Relaxed point defects in SrTiO3 (Pm-3m)

Each is one defect in a periodic cell, named by the atoms that it adds and removes. Nearby atoms may have rearranged, and its site needn't be the most stable one. Unless it was free, the lattice is the bulk crystal's, which may come from another functional.

One Ti vacancy (O36Sr12Ti11, charge -4), loosely relaxed in r2SCAN:
59
Lattice="3.907 7.8141 3.907 3.907 3.907 -7.8141 -3.907 7.8141 -3.907" pbc="T T T"
O 1.936 11.569 -9.776
Sr 0.111 11.821 -7.925
Sr 3.786 11.827 -7.932
O 1.962 9.73 -7.805
O 1.944 13.664 -7.682
O 3.771 5.881 -5.852
O -1.922 7.813 -5.891
O 1.91 7.829 -5.852
O 0.019 9.796 -5.898
Ti 1.958 9.766 -5.869
O 3.897 9.781 -5.867
O 5.85 11.763 -5.86
Ti 1.937 13.658 -5.882
O 3.897 17.526 -5.861
O 1.947 3.905 -5.847
Ti 1.97 5.873 -5.846
Ti -1.937 9.78 -5.843
O 1.967 11.703 -5.83
O -0.016 13.644 -5.826
O 3.909 13.684 -5.837
O 1.926 15.626 -5.833
Sr 4.026 7.713 -4.012
O -1.942 9.777 -4.043
O 1.923 5.871 -3.892
O 1.99 9.753 -3.926
O 5.859 9.808 -3.898
Sr 3.914 11.724 -3.907
O 1.956 13.668 -3.876
O 5.838 13.679 -3.91
Sr 3.911 15.622 -3.911
Sr -3.79 7.935 -3.795
Sr -0.117 7.912 -3.807
Sr -0.11 11.615 -3.797
O 1.945 3.923 -1.988
O 0.014 5.843 -1.952
Ti -1.958 5.855 -1.961
O 2.001 7.796 -1.966
O 0.139 9.743 -1.966
Ti 1.94 9.752 -1.971
O 3.942 9.779 -1.952
O 1.962 11.72 -1.971
O 0.013 13.731 -1.958
Ti 1.961 13.674 -1.962
O 3.875 13.66 -1.956
Ti 1.949 5.858 -1.947
Ti 5.855 9.764 -1.948
Sr -0.116 11.6 -0.115
O 1.948 5.896 -0.013
Sr 3.906 7.818 0.001
O 1.978 9.759 -0.002
O 5.864 9.773 -0.034
Sr 3.901 11.716 -0.003
O 1.956 13.631 -0.012
Sr 0.119 3.798 0.116
O 3.908 9.757 1.924
O 1.968 11.677 1.949
O 1.976 4.057 1.956
Ti 1.959 5.864 1.959
Ti 1.953 9.767 1.953

One interstitial Ti atom (O36Sr12Ti13, charge +4), loosely relaxed in r2SCAN:
61
Lattice="3.907 7.8141 3.907 3.907 3.907 -7.8141 -3.907 7.8141 -3.907" pbc="T T T"
O -0.028 9.88 -9.677
Ti 2.128 13.863 -9.542
Sr -0.014 11.712 -7.856
Sr 3.86 7.749 -7.834
O 2.075 9.858 -7.838
Sr 3.937 11.749 -7.766
O 1.718 13.674 -7.781
Sr 3.94 15.765 -7.704
O 4.264 5.3 -6.41
O 0.044 9.625 -6.049
Ti 5.705 9.73 -5.976
Ti -1.938 9.83 -5.957
O 3.858 13.699 -5.954
Ti 1.807 5.834 -5.898
O 2.153 7.786 -5.868
O 5.602 7.794 -5.906
Ti 1.924 9.786 -5.883
O 5.793 15.666 -5.869
O 3.857 9.875 -5.795
O 1.866 11.76 -5.796
Ti 1.91 13.691 -5.799
O 1.978 15.642 -5.834
O 0 6.001 -5.7
O -2.115 7.896 -5.536
Sr 7.053 11.554 -4.085
Sr 0.415 7.767 -3.956
O 2.181 5.861 -3.932
O -1.44 9.727 -3.87
O 5.763 9.656 -3.901
O 1.855 9.823 -3.863
Sr 3.735 11.718 -3.899
Sr 0.027 11.769 -3.903
O 5.703 13.658 -3.905
Sr 3.901 15.619 -3.942
O -2.179 6.175 -3.801
Sr 3.897 7.889 -3.832
O 2.016 13.788 -3.809
Ti -2.327 8.181 -3.56
O 0.038 5.687 -2.136
Ti 1.98 5.841 -1.975
O -1.446 7.859 -1.999
O 3.863 9.755 -1.964
O -0.078 13.636 -1.992
O 2.084 3.882 -1.928
Ti -1.86 5.789 -1.882
O 1.862 7.851 -1.907
Ti 5.851 9.722 -1.945
Ti 1.981 9.781 -1.914
O 5.741 11.724 -1.947
Ti 1.836 13.691 -1.929
O 0.009 1.999 -1.771
O 3.888 5.957 -1.777
O 2.035 11.844 -1.827
O 0.039 10.057 -1.656
O 1.801 5.807 -0.018
Sr 3.852 7.825 0.014
O 5.744 9.712 0.032
O 2.085 9.814 0.047
Sr 3.928 11.686 -0.024
O 1.854 7.821 1.836
Ti 1.9 9.785 1.898

O in place of one Sr atom (O37Sr11Ti12, charge -2), loosely relaxed in r2SCAN:
60
Lattice="3.907 7.8141 3.907 3.907 3.907 -7.8141 -3.907 7.8141 -3.907" pbc="T T T"
Ti 1.904 9.802 -9.786
Ti 1.91 13.68 -9.785
O 1.926 7.844 -9.67
O 0.013 9.787 -9.518
Sr 0.021 7.793 -7.794
Sr 3.892 7.808 -7.81
O 2.145 9.835 -7.8
Sr 0.02 11.768 -7.809
O 1.859 13.654 -7.817
O 2 7.816 -5.957
O 0.022 9.764 -6.025
O 3.928 13.665 -6.003
Ti 1.971 5.816 -5.897
O 3.917 5.892 -5.917
O -1.895 7.818 -5.852
Ti 1.942 9.763 -5.871
O 1.987 15.622 -5.853
Ti -1.991 9.725 -5.786
O 1.957 11.722 -5.796
Ti 1.972 13.71 -5.847
O 0.023 5.891 -5.736
O 3.96 9.806 -5.68
O 0.024 13.693 -5.738
O 1.906 3.919 -5.612
O 6.159 10.802 -4.238
Sr 0.002 3.95 -3.866
O 2.074 5.996 -3.889
Sr -0.019 7.801 -3.897
Sr 3.897 7.817 -3.919
O 1.829 9.68 -3.922
O -1.76 9.844 -3.93
Sr 0.006 11.724 -3.912
Sr 3.838 11.764 -3.892
O 5.703 13.608 -3.92
O 2.113 13.737 -3.916
O 6.056 9.396 -3.816
O 0.025 13.604 -2.161
O 2.019 3.908 -2.065
O 0.028 5.846 -2.072
O 3.947 9.778 -2.132
O 1.995 11.743 -2.089
Ti 1.947 5.856 -1.956
O -1.85 7.822 -1.963
O 0.016 2.064 -1.874
Ti 1.962 9.783 -1.939
Ti 1.908 13.703 -1.915
O 1.979 7.839 -1.836
O 0.03 9.807 -1.829
Ti 5.879 9.811 -1.825
O 1.832 5.752 -0.015
Sr -0.026 7.823 -0.039
Sr 3.934 7.795 -0.005
O 5.704 9.663 0.008
O 2.116 9.993 -0.045
Sr 0.087 11.655 0.01
O 1.895 13.542 0
O 1.95 7.91 1.491
O 1.947 3.891 1.919
Ti 1.978 5.915 1.942
Ti 1.998 9.715 1.961

O in place of one Sr atom (O37Sr11Ti12, charge -4), loosely relaxed in r2SCAN:
60
Lattice="3.907 7.8141 3.907 3.907 3.907 -7.8141 -3.907 7.8141 -3.907" pbc="T T T"
Ti 1.59 13.619 -9.878
O 0.001 9.778 -9.721
O 1.986 9.733 -7.84
O 2.186 13.672 -7.807
Sr -0.005 11.446 -7.733
O 3.923 5.681 -7.063
Ti 2.348 5.773 -5.974
O 0.038 9.502 -5.977
Ti 1.975 13.639 -5.971
O -0.056 6.01 -5.9
O 2.232 7.746 -5.914
O 5.593 7.734 -5.911
Ti 1.985 9.704 -5.89
O 3.903 9.949 -5.882
O 1.754 11.672 -5.879
O 3.899 13.433 -5.875
O 2.087 15.592 -5.858
O 5.712 15.59 -5.89
Ti -2.007 9.667 -5.814
Ti 5.892 13.647 -5.813
O 3.912 5.715 -4.85
O -1.65 9.782 -4.006
O 5.587 13.682 -3.978
O 1.717 5.888 -3.9
Sr -0.022 7.786 -3.94
Sr 3.913 7.904 -3.874
O 1.954 9.693 -3.948
O 5.806 9.677 -3.932
Sr -0.008 11.699 -3.932
Sr 3.952 11.728 -3.908
O 1.928 13.636 -3.938
Sr 3.91 15.564 -3.947
Ti 1.957 5.832 -2.07
Ti -1.998 5.888 -2.051
O 1.785 15.601 -2.055
O 0.002 2.141 -2.031
O 2.108 3.889 -2.005
O 3.897 6.003 -2.01
Ti 5.876 9.778 -1.992
O 0.035 9.917 -1.989
O 2.139 11.694 -2.017
O -0.033 13.379 -2.007
Ti 2.015 13.674 -2.004
O -0.03 5.736 -1.949
O -1.83 7.797 -1.938
O 1.828 7.805 -1.94
O 3.937 9.63 -1.942
Ti 1.864 9.77 -1.948
O 5.746 11.717 -1.934
Sr 0.017 4.029 -0.109
Sr -0.002 7.819 -0.053
Sr 3.908 7.798 -0.051
Sr 3.923 11.723 -0.062
O 1.958 5.8 -0.019
O 5.847 9.748 -0.034
O 1.932 9.778 -0.027
Sr -0.022 11.709 -0.04
O 1.995 13.587 -0.027
O 2.097 7.779 1.843
Ti 2.023 5.887 1.925

O in place of one Sr atom (O37Sr11Ti12, charge -3, atomic moments summing to 0.9 μB), loosely relaxed in r2SCAN:
60
Lattice="3.907 7.8141 3.907 3.907 3.907 -7.8141 -3.907 7.8141 -3.907" pbc="T T T"
Ti 1.757 13.632 -9.864
O -0.002 9.791 -9.719
O 1.98 9.739 -7.841
O 2.163 13.667 -7.828
Sr -0.008 11.477 -7.748
O 3.925 5.606 -6.923
Ti 2.158 5.783 -5.954
O 0.031 9.537 -5.968
Ti 1.974 13.647 -5.967
O -0.031 5.992 -5.909
O 2.187 7.748 -5.918
O 5.627 7.734 -5.909
Ti 1.98 9.717 -5.899
O 3.907 9.911 -5.891
O 1.777 11.678 -5.878
O 3.898 13.458 -5.882
O 2.082 15.595 -5.872
O 5.716 15.588 -5.882
Ti -1.996 9.672 -5.83
Ti 5.888 13.65 -5.826
O 3.892 5.732 -4.999
O -1.67 9.795 -3.984
O 5.603 13.684 -3.963
Sr 3.904 15.583 -3.953
O 1.724 5.882 -3.916
Sr -0.021 7.785 -3.945
Sr 3.909 7.91 -3.893
O 1.943 9.7 -3.947
O 5.81 9.686 -3.935
Sr 0.003 11.714 -3.939
Sr 3.939 11.712 -3.926
O 1.926 13.651 -3.945
Ti 1.95 5.826 -2.053
O 3.9 5.989 -2.061
O 0.001 2.128 -1.961
O 2.102 3.887 -2.012
Ti -1.994 5.887 -2.042
O 3.925 9.62 -1.956
Ti 1.892 9.764 -1.956
Ti 5.873 9.774 -2.001
O 0.025 9.907 -1.979
O 2.124 11.696 -2.026
O -0.018 13.404 -2.006
Ti 2.002 13.672 -1.996
O 1.823 15.601 -2.041
O -0.021 5.716 -1.941
O -1.794 7.792 -1.939
O 1.822 7.803 -1.94
O 5.712 11.71 -1.924
Sr 0.018 4.015 -0.081
Sr 3.914 7.792 -0.053
O 1.977 5.797 -0.028
Sr 0.006 7.804 -0.038
O 5.829 9.742 -0.026
O 1.948 9.786 -0.022
Sr -0.011 11.725 -0.034
Sr 3.91 11.699 -0.043
O 2.012 13.58 -0.026
O 2.074 7.78 1.834
Ti 2.031 5.897 1.932

O in place of one Ti atom (O37Sr12Ti11, charge -2), loosely relaxed in r2SCAN:
60
Lattice="3.907 7.8141 3.907 3.907 3.907 -7.8141 -3.907 7.8141 -3.907" pbc="T T T"
O 0.057 10.086 -9.865
Ti 1.923 9.684 -9.709
O 1.743 12.855 -9.077
O 2.378 13.405 -7.883
Sr 3.927 4.004 -7.785
O 1.803 9.811 -7.82
Sr -0.09 11.683 -7.79
Sr 4.009 7.68 -7.65
O 3.91 9.922 -5.996
O 2.137 15.61 -6.049
O 1.997 7.873 -5.915
Ti 1.963 9.767 -5.859
Ti 5.862 13.654 -5.853
O 5.621 15.666 -5.901
O 3.641 5.847 -5.778
Ti 1.888 5.86 -5.824
O 5.745 7.95 -5.768
O -0.012 9.67 -5.79
Ti -1.968 9.772 -5.821
O 1.772 11.724 -5.799
O 3.876 13.519 -5.786
Ti 1.917 13.63 -5.79
Sr 3.924 7.807 -3.994
O -2.064 9.759 -4.044
O 1.764 13.727 -3.959
O 5.882 13.675 -3.953
O 2.063 17.516 -3.99
Sr -0.023 3.914 -3.885
O 1.665 5.944 -3.897
O -1.793 5.982 -3.877
Sr -0.024 7.973 -3.862
O 2.148 9.736 -3.947
O 5.801 9.943 -3.92
Sr -0.101 11.671 -3.879
Sr 3.906 11.719 -3.898
Sr 3.884 15.655 -3.925
O 3.936 5.985 -2.243
O 0.198 9.98 -2.164
O 3.806 13.908 -2.152
O -0.036 2.176 -2.062
O 2.09 3.934 -2.044
Ti 1.905 5.861 -1.971
Ti 1.933 9.79 -1.972
Ti 5.831 9.762 -1.974
O 2.184 11.782 -1.955
O 1.743 15.651 -2.014
O 1.857 7.802 -1.929
O 3.974 9.584 -1.908
O 5.614 11.746 -1.898
Ti 1.961 13.711 -1.884
O -0.005 5.656 -1.767
O -1.434 7.82 -1.816
O 0.027 13.543 -1.834
Sr -0.062 11.591 -0.15
O 2.137 5.85 -0.034
Sr 3.901 7.844 -0.02
O 1.888 9.823 -0.022
Sr 0.187 7.742 0.051
O 2.128 7.88 1.875
Ti 1.994 5.813 1.982

O in place of one Ti atom (O37Sr12Ti11, charge -4), loosely relaxed in r2SCAN:
60
Lattice="3.907 7.8141 3.907 3.907 3.907 -7.8141 -3.907 7.8141 -3.907" pbc="T T T"
O 0 9.965 -9.565
O 2.034 11.688 -9.176
Sr 3.735 15.528 -7.91
Sr 0.01 7.844 -7.825
O 2.19 9.653 -7.773
Sr -0.017 11.871 -7.837
Sr 4.033 7.716 -7.666
O 1.702 13.789 -7.623
O 0.023 9.69 -6.085
O 3.745 5.719 -6.034
O 3.912 13.579 -6.037
Ti 1.983 5.893 -5.85
Ti 1.987 9.804 -5.931
Ti 1.932 13.698 -5.875
O 2.07 7.845 -5.845
O 5.745 7.99 -5.789
Ti -1.93 9.804 -5.8
O 1.818 11.737 -5.833
O 5.712 15.646 -5.792
O 2.125 15.68 -5.826
O 3.909 9.982 -5.703
O -0.054 6.069 -5.613
O -1.733 9.994 -4.062
Sr 3.947 7.816 -3.978
Sr 7.697 11.809 -3.953
Sr -0.016 3.958 -3.89
O 2.121 5.972 -3.878
Sr 0.113 7.968 -3.922
O 1.856 9.763 -3.935
O 6.034 9.896 -3.898
Sr 3.889 11.757 -3.917
O 5.622 13.663 -3.904
O 2.153 13.762 -3.853
Sr -0.002 11.708 -3.837
O -1.96 7.68 -2.771
O -0.027 5.851 -2.162
O -0.004 13.625 -2.166
O 2.029 3.984 -2.089
O 3.966 9.611 -2.138
O 2.152 11.735 -2.091
Ti -1.977 5.893 -1.987
Ti 1.942 9.816 -1.979
Ti 1.948 5.891 -1.935
O 1.908 7.83 -1.896
Ti 5.838 9.797 -1.915
O 5.634 11.756 -1.883
Ti 1.973 13.702 -1.913
O 1.803 15.663 -1.855
O -0.018 2.128 -1.769
O 0.165 9.851 -1.809
O 3.882 5.968 -1.669
O 1.703 13.355 -0.055
O 1.726 5.854 -0.015
Sr 0.1 7.867 0.012
Sr 3.927 7.858 0.02
O 5.668 9.765 -0.021
O 2.17 9.871 0.005
O 2.083 7.903 1.879
Ti 1.947 9.834 1.939
Ti 1.965 5.859 1.959

O in place of one Ti atom (O37Sr12Ti11, charge -1, atomic moments summing to 0.9 μB), loosely relaxed in r2SCAN:
60
Lattice="3.907 7.8141 3.907 3.907 3.907 -7.8141 -3.907 7.8141 -3.907" pbc="T T T"
O 0.042 10.021 -9.877
Ti 1.922 9.616 -9.712
O 1.98 13.199 -9.356
O 2.168 13.407 -8.015
Sr 3.926 3.98 -7.779
O 1.981 5.87 -7.849
Sr -0.016 7.833 -7.782
O 1.813 9.81 -7.833
Sr -0.055 11.683 -7.788
Sr 4.013 7.684 -7.658
O 3.911 9.922 -6.007
O 2.111 15.58 -6.04
O 2.039 7.855 -5.905
O 5.634 15.647 -5.9
Ti 1.918 5.868 -5.822
O 5.735 7.933 -5.777
O 0.002 9.668 -5.79
Ti -1.955 9.761 -5.825
Ti 1.982 9.784 -5.846
O 1.79 11.736 -5.85
O 3.854 13.512 -5.841
O 3.696 5.71 -5.721
Ti 1.924 13.656 -5.71
Sr 3.925 7.806 -3.958
O -2.07 9.765 -4.049
O 2.076 17.519 -3.985
Sr 0.017 3.904 -3.886
O 1.69 5.93 -3.899
O -1.806 5.998 -3.858
Sr 0.003 7.936 -3.865
O 2.147 9.762 -3.943
O 5.775 9.899 -3.917
Sr -0.104 11.654 -3.859
Sr 3.914 11.723 -3.888
O 1.78 13.704 -3.925
O 3.922 5.97 -2.197
O -0.041 2.136 -2.076
O 0.202 9.962 -2.145
O 3.832 13.879 -2.114
O 2.059 3.931 -2.047
Ti 1.937 5.869 -1.967
Ti 5.843 9.783 -1.965
O 1.777 15.638 -2.021
O 1.865 7.805 -1.934
O -1.695 7.982 -1.864
O 3.968 9.582 -1.887
Ti 1.957 9.786 -1.95
O 5.616 11.728 -1.922
O 2.176 11.777 -1.92
O -0.036 5.75 -1.778
O 0.028 13.561 -1.822
Ti 1.966 13.703 -1.849
Sr -0.065 11.605 -0.117
O 2.118 5.853 -0.03
Sr 0.138 7.736 0.038
Sr 3.899 7.844 0.005
O 1.883 9.802 -0.006
O 2.099 7.862 1.895
Ti 1.988 5.8 1.985
Ti 1.968 9.71 1.961

Sr in place of one O atom (O35Sr13Ti12, charge +4), loosely relaxed in r2SCAN:
60
Lattice="3.907 7.8141 3.907 3.907 3.907 -7.8141 -3.907 7.8141 -3.907" pbc="T T T"
O 0.001 10.17 -9.764
O 1.744 13.63 -7.943
O -1.898 9.795 -7.78
O 1.917 9.754 -7.79
Sr 3.926 11.688 -7.756
O 2.154 5.781 -7.69
Sr 3.966 15.706 -7.719
Sr -0.005 11.477 -7.262
Ti 1.581 5.988 -5.875
O 5.614 7.761 -5.898
Ti 5.769 9.725 -5.925
O 3.902 9.848 -5.882
O 3.906 13.597 -5.885
O 2.111 15.653 -5.902
Sr 3.926 4.816 -5.829
O -0.126 6.222 -5.835
O 2.207 7.751 -5.84
Ti -2.041 9.693 -5.823
Ti 1.987 9.71 -5.801
O 1.92 11.703 -5.812
Ti 1.967 13.705 -5.835
O 5.712 15.651 -5.809
O -0.007 9.615 -5.701
O 2.192 5.757 -4.041
Sr 3.911 11.694 -4
Sr 0.068 11.789 -3.955
Sr 3.819 15.717 -3.951
Sr 0.013 3.867 -3.857
O 2.046 9.742 -3.882
O 5.872 9.769 -3.936
O 1.968 13.69 -3.937
Sr -0.044 7.848 -3.843
Sr 3.953 7.851 -3.821
O -2.235 9.634 -3.736
O 0.013 5.756 -2.069
O -0.035 2.029 -1.991
Ti 1.958 5.858 -1.957
O 1.842 7.82 -1.97
Ti 2.108 9.755 -1.95
Ti 5.884 9.854 -1.962
O 0.149 10.103 -1.99
O 2.227 11.756 -1.99
O 5.588 11.759 -1.974
O -0.032 13.468 -2.028
Ti 1.87 13.585 -1.973
O 1.771 15.628 -2.022
Ti -1.921 5.931 -1.939
O 3.913 5.924 -1.915
O -1.667 7.856 -1.899
O 3.954 9.616 -1.902
Ti -1.572 9.919 -1.932
O 2.011 3.874 -1.846
Sr -0.036 3.954 -0.112
Sr 3.903 7.797 -0.057
O 1.909 5.854 -0.038
O 1.957 9.823 -0.001
O 1.87 13.677 -0.016
O 1.984 7.794 1.865
Ti 1.925 9.801 1.907
Sr 3.817 7.578 3.388

Sr in place of one Ti atom (O36Sr13Ti11, charge -2), loosely relaxed in r2SCAN:
60
Lattice="3.907 7.8141 3.907 3.907 3.907 -7.8141 -3.907 7.8141 -3.907" pbc="T T T"
Sr 1.917 13.677 -9.765
O 0.022 9.877 -9.661
Sr 3.839 7.836 -7.826
O 2.131 9.839 -7.827
Sr -0.074 11.615 -7.807
Sr 3.885 15.712 -7.761
O 1.435 13.512 -7.571
O 3.643 5.678 -6.355
O 0.063 9.629 -6.154
O 3.867 13.564 -6.155
O 2.065 15.641 -5.958
Ti 1.922 5.842 -5.873
O 2.084 7.828 -5.933
Ti -1.957 9.771 -5.866
Ti 1.936 9.772 -5.861
Ti 5.823 9.803 -5.876
Ti 1.934 13.663 -5.861
Ti 5.825 13.668 -5.857
O 5.739 15.576 -5.77
O -0.031 6.014 -5.704
O 3.884 9.991 -5.746
O 1.819 11.712 -5.692
O 5.687 8.063 -5.494
O -1.51 9.937 -4.138
Sr 0.049 7.806 -3.966
O 5.493 13.604 -3.966
Sr 0.004 3.901 -3.898
O 2.137 5.977 -3.913
O 1.806 9.656 -3.898
O 5.986 10.035 -3.863
Sr 3.881 11.703 -3.912
Sr 0.076 11.786 -3.897
O 2.112 13.764 -3.881
Sr 3.875 15.609 -3.933
Sr 3.852 7.843 -3.841
O 2.116 3.912 -2.135
O 0.047 5.592 -2.071
O -1.618 7.575 -2.149
O 3.947 9.636 -2.098
O 2.15 11.73 -2.082
O 0.003 13.603 -2.078
Ti -1.928 5.823 -1.962
Ti 1.971 5.824 -1.953
Ti 5.842 9.788 -1.974
Ti 1.975 13.654 -1.956
O 1.825 7.794 -1.867
Ti 1.969 9.764 -1.911
O 1.852 15.63 -1.872
O 5.674 11.732 -1.781
O 0.026 2.06 -1.726
O 3.849 5.992 -1.611
O 0.228 9.985 -1.573
Sr 0.014 15.554 -0.098
O 1.754 5.725 0.027
Sr 0.03 7.761 -0.03
Sr 3.935 7.841 0.027
O 5.738 9.677 -0.029
O 2.27 9.833 0.026
O 1.819 13.488 -0.025
O 2.087 7.862 1.846

Ti in place of one O atom (O35Sr12Ti13, charge +4), loosely relaxed in r2SCAN:
60
Lattice="3.907 7.8141 3.907 3.907 3.907 -7.8141 -3.907 7.8141 -3.907" pbc="T T T"
O -0.008 9.885 -9.716
O 1.453 13.594 -7.855
O 2.035 9.629 -7.793
Sr 3.877 15.661 -7.815
Sr 0.072 11.438 -7.713
O 3.79 5.193 -6.135
Ti 1.785 5.781 -6.055
O 3.793 13.602 -6.101
O 0.033 9.499 -5.937
Ti -1.967 9.74 -5.882
Ti 1.95 9.732 -5.886
Ti 5.786 9.795 -5.898
O 1.817 11.667 -5.881
Ti 1.888 13.594 -5.923
O 5.749 15.576 -5.886
O 1.947 15.668 -5.885
O 2.319 7.637 -5.733
O 5.28 7.591 -5.726
O 3.86 9.891 -5.735
Ti 3.692 6.484 -4.873
O 2.18 5.607 -3.963
Sr 0.047 7.731 -3.955
Sr 3.745 11.776 -4.034
O 5.64 13.556 -4.006
O 1.999 13.651 -3.961
Sr 3.852 15.583 -3.982
O 1.935 2.046 -3.933
O -1.841 9.67 -3.914
O 1.84 9.758 -3.878
O 5.903 9.913 -3.857
Sr -0.013 11.701 -3.947
Sr 3.93 8.498 -3.554
O 0.028 5.718 -2.096
Ti -1.838 9.593 -2.073
Ti -1.902 5.818 -2.022
O 1.924 7.807 -1.988
O 1.881 11.72 -1.977
O -0.104 13.496 -2.027
Ti 1.889 13.645 -2.007
O 1.851 15.565 -2.046
O -0.019 1.959 -1.912
O 2.064 3.817 -1.901
Ti 1.995 5.838 -1.949
O -1.725 7.73 -1.892
Ti 5.95 9.667 -1.909
Ti 1.901 9.858 -1.911
O 3.976 10.076 -1.925
O 3.853 13.573 -1.855
O 3.861 5.93 -1.793
O -0.063 9.898 -1.784
Sr 0.02 15.495 -0.223
Sr 0.008 3.892 -0.135
O 1.807 5.745 0.01
Sr 0.033 7.731 -0.026
Sr 3.876 7.792 0.007
O 2.011 9.746 -0.034
O 1.85 13.656 -0.012
Sr 3.856 11.682 0.055
O 1.97 7.76 1.846
Ti 1.917 9.753 1.88

Ti in place of one O atom (O35Sr12Ti13, charge +6), loosely relaxed in r2SCAN:
60
Lattice="3.907 7.8141 3.907 3.907 3.907 -7.8141 -3.907 7.8141 -3.907" pbc="T T T"
O 1.797 11.821 -9.707
O -0.03 10.098 -9.627
Ti 2.071 13.771 -9.616
Ti -0.221 12.062 -9.511
Sr -0.007 7.969 -7.875
O 1.991 9.755 -7.763
Sr 3.91 11.719 -7.785
O 1.854 13.796 -7.846
Sr 0.215 11.587 -7.063
O 4.111 5.763 -6.558
Ti 1.782 6.01 -6.083
Ti -1.991 9.784 -6.074
O 3.924 13.736 -6.076
O -1.923 7.895 -5.868
Ti 2.063 9.725 -5.783
O 3.95 9.703 -5.814
O 5.815 11.74 -5.84
O 2.123 11.759 -5.784
O 2.04 15.693 -5.798
O 2.022 7.787 -5.696
O 0.06 13.684 -5.735
Ti 2.054 13.708 -5.741
O 0.049 5.84 -5.641
O -0.034 9.736 -5.643
O 2.672 5.324 -4.398
O 1.967 2.146 -3.951
O 6.003 9.557 -3.999
Sr 3.908 11.713 -3.957
O 5.634 13.925 -4.005
Sr 0.006 7.832 -3.919
Sr 3.909 7.766 -3.881
O 2.026 9.835 -3.891
O 2.182 13.734 -3.889
Sr 0.14 11.733 -3.813
O 5.999 11.764 -2.531
O 0.031 5.915 -2.125
O 2.033 7.783 -2.145
O -0.012 9.717 -2.056
Ti 5.833 9.698 -2.104
O 0.024 13.685 -2.147
Ti -1.89 5.872 -1.991
Ti 2.014 9.736 -1.991
O 3.98 9.835 -2.019
O 0.019 2.009 -1.891
O 1.961 11.746 -1.926
Ti 1.962 13.644 -1.942
O 1.985 3.91 -1.777
Ti 1.995 5.862 -1.801
Sr -0.058 3.971 -0.099
Sr 3.91 7.821 -0.064
O 2.037 9.715 -0.064
O 1.858 6.018 -0.036
Sr 0.104 11.726 -0.026
Sr 3.879 11.715 -0.01
O 1.829 13.78 -0.017
O 1.965 3.869 1.651
O 1.901 11.823 1.836
Ti 1.942 5.811 1.928
Ti 1.911 9.77 1.879
Sr 3.901 7.72 3.405

Ti in place of one O atom (O35Sr12Ti13, charge +5, atomic moments summing to 0.9 μB), loosely relaxed in r2SCAN:
60
Lattice="3.907 7.8141 3.907 3.907 3.907 -7.8141 -3.907 7.8141 -3.907" pbc="T T T"
O -0.002 9.999 -9.716
Ti 2.043 13.775 -9.622
Ti -0.146 11.957 -9.53
Sr 0.029 7.95 -7.855
O 1.984 9.814 -7.802
Sr 3.905 11.738 -7.79
O 1.837 13.747 -7.846
Sr 0.138 11.676 -7.01
O 4.082 5.836 -6.433
Ti -1.975 9.779 -6.077
O 3.929 13.748 -6.062
Ti 1.834 5.98 -5.994
O -1.941 7.89 -5.852
O 5.817 11.734 -5.859
O 1.994 7.812 -5.763
Ti 2.066 9.745 -5.794
O 3.944 9.7 -5.844
O 2.116 11.766 -5.773
O 2.035 15.679 -5.809
O 0.039 5.88 -5.674
O 0.054 13.713 -5.703
Ti 2.061 13.725 -5.737
O -0.043 9.739 -5.642
O 2.539 5.403 -4.299
O 1.991 2.123 -3.952
O 5.976 9.565 -4.014
Sr 3.929 11.721 -3.957
O 5.682 13.847 -3.993
Sr 0.034 3.916 -3.948
Sr 0.017 7.838 -3.913
Sr 3.889 7.752 -3.911
O 2.03 9.828 -3.906
O 2.176 13.74 -3.885
Sr 0.149 11.753 -3.799
O 5.914 11.717 -2.408
O 2.011 7.78 -2.153
O -1.909 11.693 -2.247
O 0.036 5.894 -2.141
O -2.061 7.911 -2.066
O -0.013 9.739 -2.05
Ti 5.835 9.713 -2.121
O 0.019 13.693 -2.142
Ti -1.885 5.856 -1.999
Ti 2.01 9.746 -1.982
O 3.964 9.787 -2.019
O 0.027 1.999 -1.899
O 1.979 11.743 -1.938
Ti 1.98 13.662 -1.935
Ti 1.99 5.873 -1.842
O 1.977 3.891 -1.736
Sr -0.052 3.963 -0.086
O 1.843 6.025 -0.055
Sr 3.907 7.822 -0.064
O 2.031 9.712 -0.068
Sr 0.113 11.742 -0.018
O 1.839 13.74 -0.032
O 1.933 11.801 1.85
Ti 1.96 5.825 1.903
Ti 1.933 9.779 1.909
Sr 3.873 7.742 3.409

Ti in place of one Sr atom (O36Sr11Ti13, charge +1, atomic moments summing to 0.9 μB), loosely relaxed in r2SCAN:
60
Lattice="3.907 7.8141 3.907 3.907 3.907 -7.8141 -3.907 7.8141 -3.907" pbc="T T T"
Ti 1.878 9.818 -9.815
Ti 1.874 13.641 -9.79
O 1.862 11.727 -9.703
O 2.215 5.683 -7.83
Sr 3.86 7.769 -7.835
O -1.885 9.843 -7.828
O 1.894 9.763 -7.814
Sr -0.037 11.716 -7.842
Sr 3.857 11.721 -7.834
O 2.084 13.7 -7.785
Sr 3.862 15.643 -7.822
O 2.303 3.89 -6.069
O 0.006 13.548 -5.978
Ti 1.903 5.868 -5.864
O -1.703 7.831 -5.906
O 1.821 7.775 -5.91
O 3.93 9.606 -5.945
Ti 5.786 9.685 -5.933
Ti 1.882 9.765 -5.912
O 2.087 11.723 -5.86
Ti 1.89 13.662 -5.886
Ti 5.783 13.736 -5.906
O 1.807 15.659 -5.859
O 3.935 17.408 -5.94
Ti -2.036 9.717 -5.804
O 0.02 9.9 -5.811
O 5.725 11.72 -5.75
O 3.953 6.077 -5.715
O 3.908 13.812 -5.686
Ti 6.886 11.595 -4.096
Sr -0.038 11.681 -3.956
O -1.747 5.825 -3.881
O 1.866 5.775 -3.941
Sr -0.05 7.812 -3.905
Sr 3.871 7.83 -3.887
O -1.979 9.796 -3.888
O 2.022 9.766 -3.915
O 5.801 9.869 -3.905
Sr 3.736 11.728 -3.901
O 1.759 13.684 -3.86
Sr 3.862 15.665 -3.909
O 3.949 13.493 -2.085
Ti 1.9 5.828 -1.97
O 2.108 7.818 -1.985
O 0.015 9.621 -2.017
Ti 1.879 9.754 -1.988
O -1.801 3.878 -1.909
O 1.827 3.905 -1.912
Ti 5.796 9.746 -1.898
O 3.915 9.978 -1.877
O -1.723 11.753 -1.933
O 1.74 11.762 -1.938
Ti 1.86 13.73 -1.911
O 0.035 5.989 -1.841
O -0.016 14.09 -1.59
O 2.117 5.899 0.023
Sr 3.857 7.808 0.001
O 1.861 9.74 0.025
Sr 3.856 11.724 0.023
O 3.917 9.575 1.885
